Relaxed structures: amorphous Al50Si30Zr20 oxide

A learned potential made each cell by melting and quenching, and DFT then relaxed it at 0 K.

A cell of the glass, with its volume free (Al18O63Si11Zr7), relaxed in r2SCAN+rVV10:
99
Lattice="10.5585 0 0 0 10.5585 0 0 0 10.5585" pbc="T T T"
Zr 3.876 4.452 0.06
O 8.645 1.686 0.541
O 5.296 9.215 0.599
O 6.984 3.742 0.768
O 8.654 6.045 0.767
O 2.148 8.738 0.826
Si 3.655 1.186 0.935
O 5.254 1.205 0.955
O 0.282 10.458 1.031
Zr 3.941 7.74 1.105
O 3.249 2.768 1.427
O 7.737 10.022 1.352
O 2.99 5.876 1.598
O 0.721 2.495 1.667
Al 6.041 10.387 1.722
Si 9.562 6.78 1.91
Al 9.656 2.059 1.964
Al 7.757 4.694 2.029
O 0.46 6.129 2.12
O 9.707 8.344 2.087
Al 1.536 9.787 2.149
O 3.161 0.204 2.187
Si 1.971 2.849 2.545
O 9.057 3.582 2.664
Al 8.769 9.655 2.712
Si 1.886 5.783 2.781
O 4.201 7.906 2.982
O 9.293 0.743 3.106
O 8.544 6.176 3.081
O 6.471 4.708 3.175
O 1.919 4.263 3.3
O 5.518 10.379 3.481
O 2.221 1.768 3.718
Al 3.974 0.856 3.844
O 4.729 2.393 3.902
O 1.462 9.417 3.918
O 2.211 6.715 4.104
O 7.947 9.417 4.26
Al 9.285 3.483 4.431
Zr 5.851 3.726 4.692
Si 8.901 6.287 4.682
Al 4.042 7.289 4.658
O 9.975 7.519 4.658
O 7.723 2.708 4.797
O 10.329 2.188 4.938
Al 6.293 9.52 4.89
O 4.849 5.734 5.021
Al 1.34 7.941 5.07
Zr 1.186 0.732 5.166
Zr 8.501 0.868 5.171
O 9.614 4.968 5.181
O 5.537 8.044 5.347
O 3.406 0.496 5.526
O 7.614 6.73 5.509
O 10.077 10.173 5.52
Si 6.072 6.32 6.041
Al 9.523 8.612 6.009
O 6.808 0.153 6.14
O 3.014 8.006 6.167
O 6.54 4.679 6.449
O 0.511 8.028 6.664
O 5.633 2.337 6.995
O 1.047 1.04 7.087
O 8.858 1.456 7.216
O 8.396 8.658 7.261
Zr 3.835 1.313 7.371
O 1.551 5.426 7.376
O 2.838 3.012 7.464
O 5.42 6.639 7.457
Al 6.891 1.059 7.808
Si 3.14 8.469 7.796
Si 10.35 1.693 7.902
Al 6.255 3.841 8.021
Al 0.7 6.814 7.953
O 2.732 10.043 7.987
O 0.281 3.221 8.063
Si 1.721 4.009 8.113
O 5.33 0.316 8.471
O 9.752 6.561 8.713
O 1.898 7.884 8.778
O 4.408 8.345 8.827
Si 8.325 8.798 8.828
O 7.185 2.501 8.939
O 7.144 5.27 8.956
O 4.863 3.895 9.126
Al 5.948 6.574 9.075
O 7.663 10.346 9.152
O 10.378 0.772 9.268
O 6.971 8.028 9.381
Al 5.7 9.442 9.418
Al 8.785 5.477 9.59
O 2.18 4.353 9.667
Zr 1.359 9.883 9.732
O 9.634 8.984 9.781
O 9.235 3.855 9.96
O 2.798 0.771 10.2
Si 7.951 2.971 10.302
Al 9.109 0.039 10.525
O 4.906 6.284 10.499

A cell of the glass, with its volume free (Al18O63Si11Zr7), relaxed in r2SCAN+rVV10:
99
Lattice="10.5344 0 0 0 10.5344 0 0 0 10.5344" pbc="T T T"
O 10.07 1.928 0.046
Al 1.378 8.209 0.192
O 5.411 1.862 0.287
O 0.5 9.975 0.598
Al 4.412 0.515 0.731
Si 9.184 3.083 0.693
O 0.004 7.213 0.66
Si 5.386 7.899 0.689
O 5.156 9.464 0.671
Al 3.225 5.828 0.905
Zr 9.009 0.25 1.043
O 4.696 4.729 1.009
O 9.8 4.416 1.384
O 6.725 7.335 1.438
O 8.16 2.129 1.568
O 4.177 7.197 1.715
O 2.252 8.81 1.758
O 8.63 9.064 1.886
O 3.564 1.06 2.146
O 1.906 5.808 2.104
Al 0.22 6.794 2.369
Si 7.807 7.886 2.537
Al 5.549 4.575 2.619
O 8.825 6.59 2.608
Al 0.907 9.859 2.556
O 7.284 4.279 2.678
O 10.133 0.547 2.771
Si 3.339 8.166 2.81
Al 7.13 2.307 3.039
O 5.406 2.822 3.042
O 2.972 3.542 3.048
Si 3.873 2.229 3.175
O 6.93 0.561 3.289
O 0.32 8.32 3.263
O 4.457 9.154 3.359
Zr 9.116 4.627 3.547
Al 1.75 4.666 3.616
O 0.379 3.396 3.792
O 5.054 5.6 3.893
O 0.298 5.895 3.903
O 7.132 8.45 3.9
O 1.671 0.165 3.961
O 8.481 2.612 4.225
O 2.665 7.754 4.285
Zr 10.404 1.586 4.466
Si 7.026 10.015 4.464
O 3.832 1.608 4.683
Al 0.803 7.598 4.869
Al 4.355 8.898 5.066
Si 2.631 0.667 5.17
O 2.406 5.225 5.224
O 8.477 10.262 5.232
O 8.614 4.881 5.459
O 5.758 10.043 5.521
Zr 4.564 5.703 5.764
O 0.176 8.996 5.813
O 1.525 1.609 5.889
Al 8.232 3.145 6.034
O 3.31 10.011 6.043
O 4.975 7.675 6.109
O 6.683 2.442 6.297
Si 9.236 9.298 6.349
O 9.729 2.218 6.378
O 0.375 6.472 6.356
O 4.263 4.007 6.618
Si 1.661 5.474 6.685
O 8.339 7.962 6.653
O 6.461 5.934 7.021
Al 0.709 2.448 7.231
Al 5.294 2.824 7.202
Zr 8.83 6.023 7.221
O 1.191 4.09 7.326
Al 4.888 10.275 7.251
O 2.784 6.443 7.421
O 4.369 1.382 7.75
O 8.359 3.975 7.697
O 9.23 10.219 7.699
Zr 6.165 7.641 7.973
O 6.555 9.912 7.955
O 4.285 8.852 8.187
O 1.378 1.432 8.505
Si 7.901 0.044 8.58
Al 2.943 7.776 8.604
O 7.8 1.646 8.793
Si 7.538 3.218 8.833
O 5.951 3.55 8.815
Al 3.088 1.855 8.943
O 10.069 5.685 8.853
O 7.855 6.865 9.036
O 1.606 8.928 9.097
O 3.323 3.414 9.577
Al 1.372 0.081 9.675
O 5.296 7.138 9.806
O 8.142 9.934 10.014
O 3.035 0.52 10.106
O 8.145 3.913 10.203
O 2.587 6.927 10.186
Al 4.875 3.412 10.307
Zr 9.052 6.04 10.381

A cell of the glass, with its volume free (Al18O63Si11Zr7), relaxed in r2SCAN+rVV10:
99
Lattice="10.6904 0 0 0 10.6904 0 0 0 10.6904" pbc="T T T"
O 0.54 9.242 0.059
O 0.863 1.168 0.182
Al 4.692 2.48 0.155
Al 5.464 8.522 0.405
O 7.101 9.306 0.531
O 6.176 1.765 0.553
Al 10.209 2.05 0.823
O 0.191 6.326 1.055
Al 2.171 3.594 1.24
O 8.807 4.709 1.167
O 8.927 1.006 1.262
O 3.392 2.277 1.406
O 5.916 4.665 1.417
Zr 7.125 0.421 1.567
O 0.372 3.502 1.61
Zr 8.718 8.364 1.582
O 2.488 7.957 1.66
Al 1.317 9.257 1.744
Si 10.307 5.016 1.835
Al 7.368 5.18 2.147
O 2.228 10.658 2.124
O 5.088 8.662 2.175
O 7.514 6.929 2.253
O 2.604 4.738 2.369
Si 3.223 1.093 2.591
O 10.471 9.076 2.646
Si 3.688 7.982 2.734
O 4.735 0.502 2.887
O 7.799 9.477 2.925
O 4.459 6.612 3.238
O 10.235 5.372 3.374
O 6.927 1.307 3.605
O 9.339 2.539 3.7
O 7.181 4.49 3.717
Al 3.472 5.256 3.724
O 2.795 1.942 3.862
Zr 6.468 7.947 3.892
Al 7.705 2.827 4.139
O 3.089 8.61 4.106
Si 5.657 0.457 4.244
O 0.298 0.565 4.382
Al 10.352 9.637 4.384
Si 10.467 2.027 4.745
O 4.452 4.137 4.731
Al 0.594 5.014 4.697
O 2.112 5.924 4.723
O 8.284 7.448 4.731
O 5.959 9.685 4.801
O 0.743 3.313 5.035
O 0.444 8.149 5.078
Al 3.679 2.565 5.191
Al 2.144 7.669 5.219
Al 6.123 4.754 5.257
O 5.931 6.633 5.373
O 5.013 1.331 5.458
O 7.038 3.175 5.676
O 9.278 9.675 5.856
O 10.21 5.36 6.123
Zr 9.537 7.362 6.134
O 9.715 2.019 6.246
O 2.947 2.43 6.715
Al 10.055 3.693 6.889
O 2.495 7.7 6.873
O 6.292 4.965 7.058
Al 5.504 1.146 7.221
Al 6.154 6.675 7.173
Zr 8.946 0.26 7.373
O 7.253 1.333 7.448
Al 6.966 3.347 7.439
O 7.809 7.216 7.645
O 3.252 5.247 7.684
O 5.306 2.774 7.891
O 0.777 3.454 7.936
O 4.628 10.54 7.881
O 8.619 3.827 7.993
Si 3.278 6.855 7.979
O 4.824 7.319 8.046
O 10.15 7.913 8.194
Zr 3.324 3.404 8.31
O 8.041 9.606 8.576
O 10.428 0.259 8.695
Si 8.588 8.133 8.78
O 2.237 10.288 9.096
O 2.332 7.001 9.339
Si 3.817 10.651 9.256
Si 0.438 3.868 9.429
O 10.318 5.314 9.414
O 3.762 1.586 9.634
Al 8.662 4.472 9.737
O 7.017 4.956 9.762
Si 0.843 10.646 9.809
Zr 0.516 7.209 9.935
O 9.834 3.048 10.084
O 4.516 4.13 10.145
O 1.87 3.836 10.178
O 8.871 7.592 10.288
O 4.469 9.76 10.415
Si 5.658 5.251 10.625
O 5.358 6.832 10.666

A cell of the glass, with its volume free (Al18O63Si10Zr8), relaxed in r2SCAN+rVV10:
99
Lattice="10.7358 0 0 0 10.7358 0 0 0 10.7358" pbc="T T T"
O 7.036 10.314 0.148
O 0.71 2.716 0.176
Zr 5.039 3.588 0.207
O 7.195 4.132 0.252
Al 4.469 7.211 0.397
Si 9.843 2.853 0.467
O 5.034 5.612 0.919
O 2.819 7.339 0.996
O 5.652 8.266 0.991
O 9.508 4.375 1.093
Zr 9.865 6.87 1.091
O 9.069 8.571 1.089
O 4.681 10.699 1.233
O 1.622 4.93 1.252
Si 6.021 9.773 1.376
Si 7.924 4.541 1.626
O 1.505 10.52 1.552
O 9.528 1.935 1.741
Si 2.002 6.341 2.005
O 8.031 6.095 2.148
O 4.369 3.566 2.326
O 0.586 6.943 2.477
Al 4.68 5.328 2.587
Zr 0.137 0.801 2.711
O 2.179 1.895 2.733
Zr 3.321 10.686 2.697
O 7.18 3.763 2.801
O 6.774 9.958 2.767
O 3.109 5.933 3.16
O 9.647 10.188 3.225
Si 3.465 2.64 3.425
O 3.988 8.965 3.552
O 4.35 1.325 3.746
O 5.644 6.053 3.83
Al 7.369 6.473 3.823
Al 8.106 9.63 3.781
O 8.217 7.92 4.284
O 3.046 3.645 4.599
Al 7.06 3.751 4.562
O 0.193 1.399 4.693
O 2.167 10.146 4.792
O 8.06 2.338 4.959
O 8.001 5.244 4.971
Si 3.274 8.943 4.992
Zr 3.699 5.369 5.311
Al 9.754 2.46 5.414
O 5.552 3.813 5.408
O 2.654 7.487 5.389
O 10.38 4.038 5.513
O 10.431 6.897 5.499
O 8.15 10.025 5.563
Al 9.241 8.334 5.823
Al 9.4 5.56 6.044
Zr 0.849 0.247 6.321
Al 1.236 7.016 6.342
O 4.254 9.21 6.276
O 10.669 9.304 6.259
O 5.573 0.758 6.361
O 1.956 5.331 6.37
Zr 7.5 0.993 6.472
O 9.602 1.549 6.936
Al 0.789 4.149 6.945
O 4.81 5.589 6.988
O 8.506 7.175 7.045
O 2.998 0.56 7.094
Si 4.503 10.561 7.125
O 1.471 2.573 7.243
Al 5.498 3.8 7.209
O 7.125 3.073 7.566
O 10.155 5.116 7.6
O 4.081 2.911 7.669
Si 2.832 2.004 7.954
O 1.188 7.219 8.092
O 0.452 0.348 8.344
O 7.801 0.589 8.484
Al 5.186 6.162 8.582
Si 8.121 7.387 8.648
O 5.056 10.369 8.62
Al 9.56 1.045 8.733
O 6.557 7.137 8.864
Al 10.735 6.096 8.969
O 8.587 8.866 9.043
O 5.693 4.495 9.084
Al 7.31 3.308 9.327
O 1.102 4.71 9.31
Al 6.324 0.422 9.485
O 2.665 1.464 9.462
O 3.859 6.92 9.47
O 9.037 6.375 9.615
Al 2.127 7.568 9.638
O 9.057 2.659 9.739
O 2.302 9.271 9.708
O 6.096 2.082 10.02
Zr 1.392 0.111 10.173
O 9.902 0.218 10.379
O 3.217 3.683 10.413
O 0.599 7.01 10.449
Si 1.68 4.038 10.64
Al 8.707 9.683 10.562

A cell of the glass, with its volume free (Al18O63Si11Zr7), relaxed in r2SCAN+rVV10:
99
Lattice="10.6566 0 0 0 10.6566 0 0 0 10.6566" pbc="T T T"
O 4.596 3.553 0.169
O 9.593 4.416 0.206
O 1.378 9.989 0.188
O 6.841 8.619 0.345
O 4.158 9.738 0.293
O 8.434 6.584 0.429
Al 0.162 3.21 0.454
Al 2.862 3.761 0.668
Al 5.053 5.232 0.733
Zr 10.255 10.643 0.881
Al 7.986 4.951 1.149
O 3.256 5.433 1.134
Si 2.352 6.847 1.266
O 9.536 8.676 1.397
Si 7.128 1.327 1.481
O 0.837 6.425 1.586
O 5.552 1.237 1.651
O 1.517 3.04 1.749
O 2.83 0.743 1.924
O 6.32 5.393 1.874
O 7.831 10.607 1.91
Al 4.427 10.64 2.017
Al 7.067 8.979 2.099
O 7.769 2.645 2.262
O 3.061 7.701 2.406
Zr 9.747 6.99 2.467
O 5.372 9.185 2.623
O 10.341 0.844 2.668
Si 2.43 2.055 2.751
O 8.645 5.296 2.777
O 3.646 3.132 2.929
O 7.64 7.66 3.114
Al 6.948 5.953 3.513
Al 4.365 7.991 3.484
O 4.294 0.457 3.931
Si 7.538 2.839 3.897
O 6.37 3.991 4.03
O 5.206 6.534 4.059
O 1.842 1.516 4.19
Al 4.668 3.578 4.244
Al 0.145 0.872 4.292
O 10.51 7.514 4.256
O 6.864 1.406 4.367
O 0.861 9.891 4.632
O 8.828 3.311 4.716
Al 2.678 10.448 4.658
O 3.549 8.851 4.798
Si 5.465 0.868 5.019
O 7.804 5.951 5.234
Si 10.533 8.738 5.305
O 4.038 4.619 5.45
O 4.797 2.287 5.552
O 8.956 9.031 5.664
O 10.067 1.215 5.768
Al 4.679 6.227 5.801
O 0.819 5.315 5.899
Zr 9.507 4.658 6.059
O 5.615 10.386 6.124
O 5.697 7.718 6.197
Zr 7.709 7.588 6.29
O 2.892 0.006 6.378
O 3.121 6.902 6.476
O 0.526 8.544 6.821
Zr 4.216 9.095 6.816
Si 1.952 5.854 6.924
O 9.45 6.615 7.121
Zr 4.353 3.437 7.24
Si 10.07 1.541 7.336
O 0.066 3.113 7.439
O 5.18 5.524 7.479
O 8.477 4.33 7.683
O 2.587 4.535 7.677
Al 2.219 0.47 7.902
Si 10.607 7.492 7.914
O 8.618 1.392 7.954
O 0.553 0.697 8.117
O 2.889 2.103 8.088
O 1.161 6.484 8.231
O 5.757 2.796 8.333
Al 1.565 3.254 8.352
O 7.223 6.9 8.383
Si 5.604 6.637 8.609
O 4.957 8.162 8.602
O 2.896 9.699 8.698
O 6.294 10.433 8.911
Al 7.814 0.541 9.204
Zr 8.712 5.521 9.226
O 9.783 7.669 9.278
Al 5.597 9.264 9.927
Al 6.142 3.026 9.972
O 8.882 10.041 9.991
O 1.587 3.64 10.062
O 5.15 6.235 10.052
O 7.137 4.45 10.249
Si 2.685 9.271 10.293
O 7.268 1.732 10.53
O 2.528 7.666 10.513
Al 8.616 8.333 10.523
O 10.184 1.715 10.654

A cell of the glass, with its volume free (Al18O63Si11Zr7), relaxed in r2SCAN+rVV10:
99
Lattice="10.5174 0 0 0 10.5174 0 0 0 10.5174" pbc="T T T"
O 2.147 7.354 0.2
Al 6.788 0.406 0.341
Al 8.163 6.891 0.289
Si 9.693 4.57 0.395
O 1.417 2.39 0.635
O 3.66 5.248 0.576
Si 9.562 9.63 0.55
O 7.98 9.781 0.736
O 6.26 4.127 0.807
Zr 3.211 1.655 0.955
O 9.205 3.092 1.048
O 0.656 4.814 1.116
Al 7.404 2.88 1.191
O 8.865 5.616 1.512
O 7.01 7.305 1.533
O 3.169 10.101 1.5
O 6.402 1.381 1.752
O 0.023 9.4 1.792
Zr 2.329 6.058 2.086
Al 0.783 3.244 2.208
O 4.191 2.629 2.442
O 5.182 8.922 2.397
Si 6.553 8.089 2.824
O 0.479 6.81 2.934
O 2.542 8.126 2.889
Si 3.696 9.303 2.878
O 1.202 1.667 2.995
O 7.372 3.218 3.02
O 2.063 4.19 2.978
Al 9.631 5.698 3.073
Al 0.765 8.563 3.102
Al 5.788 2.2 3.332
O 3.965 5.742 3.323
O 7.715 9.094 3.329
O 9.965 3.895 3.416
O 9.224 1.314 3.602
Al 3.644 3.998 3.686
Si 8.712 2.959 3.902
Al 7.935 0.051 4.059
Si 0.373 0.915 4.144
O 6.065 7.284 4.148
O 0.52 9.836 4.29
O 3.67 10.04 4.306
O 8.656 6.097 4.422
O 6.601 1.117 4.524
O 4.909 3.123 4.629
Zr 4.794 6.477 5.342
O 8.342 3.015 5.446
O 3.195 4.749 5.539
O 0.457 1.658 5.552
O 0.338 6.76 5.709
O 8.411 0.096 5.787
Si 9.244 6.663 5.795
O 3.251 7.676 5.827
Al 3.524 9.429 5.965
Al 7.479 1.615 6.085
O 8.64 8.121 6.116
Al 4.453 3.658 6.23
O 5.663 4.891 6.456
Zr 1.791 5.816 6.716
Si 8.84 9.493 6.909
Al 0.029 2.436 7.01
O 0.456 4.151 7.049
O 5.831 7.336 7.039
O 8.727 5.735 7.069
O 4.897 9.901 7.052
O 2.47 10.356 7.058
O 3.747 2.562 7.303
O 10.379 9.7 7.319
O 6.427 1.755 7.524
O 8.908 1.949 7.658
Zr 6.779 5.712 7.985
Si 1.165 10.332 8.007
O 3.028 6.122 8.137
O 7.821 9.651 8.122
Zr 4.342 0.991 8.224
O 0.885 1.435 8.327
Al 9.913 5.032 8.278
O 0.509 6.417 8.406
Si 7.601 2.362 8.54
Zr 6.039 8.756 8.501
O 7.437 3.926 8.574
O 1.464 9.186 9.197
O 5.153 5.319 9.27
O 7.088 7.234 9.369
O 10.242 3.645 9.467
Al 0.7 7.599 9.637
O 5.646 10.5 9.634
O 3.094 0.435 9.743
Al 3.694 6.483 9.681
O 4.286 8.185 9.684
O 9.004 5.592 9.768
Al 0.177 1.979 9.945
O 7.503 1.854 10.071
O 4.325 2.774 10.123
O 10.076 0.395 10.249
Al 2.962 9.209 10.333
O 9.647 8.083 10.356
Si 4.907 4.272 10.508
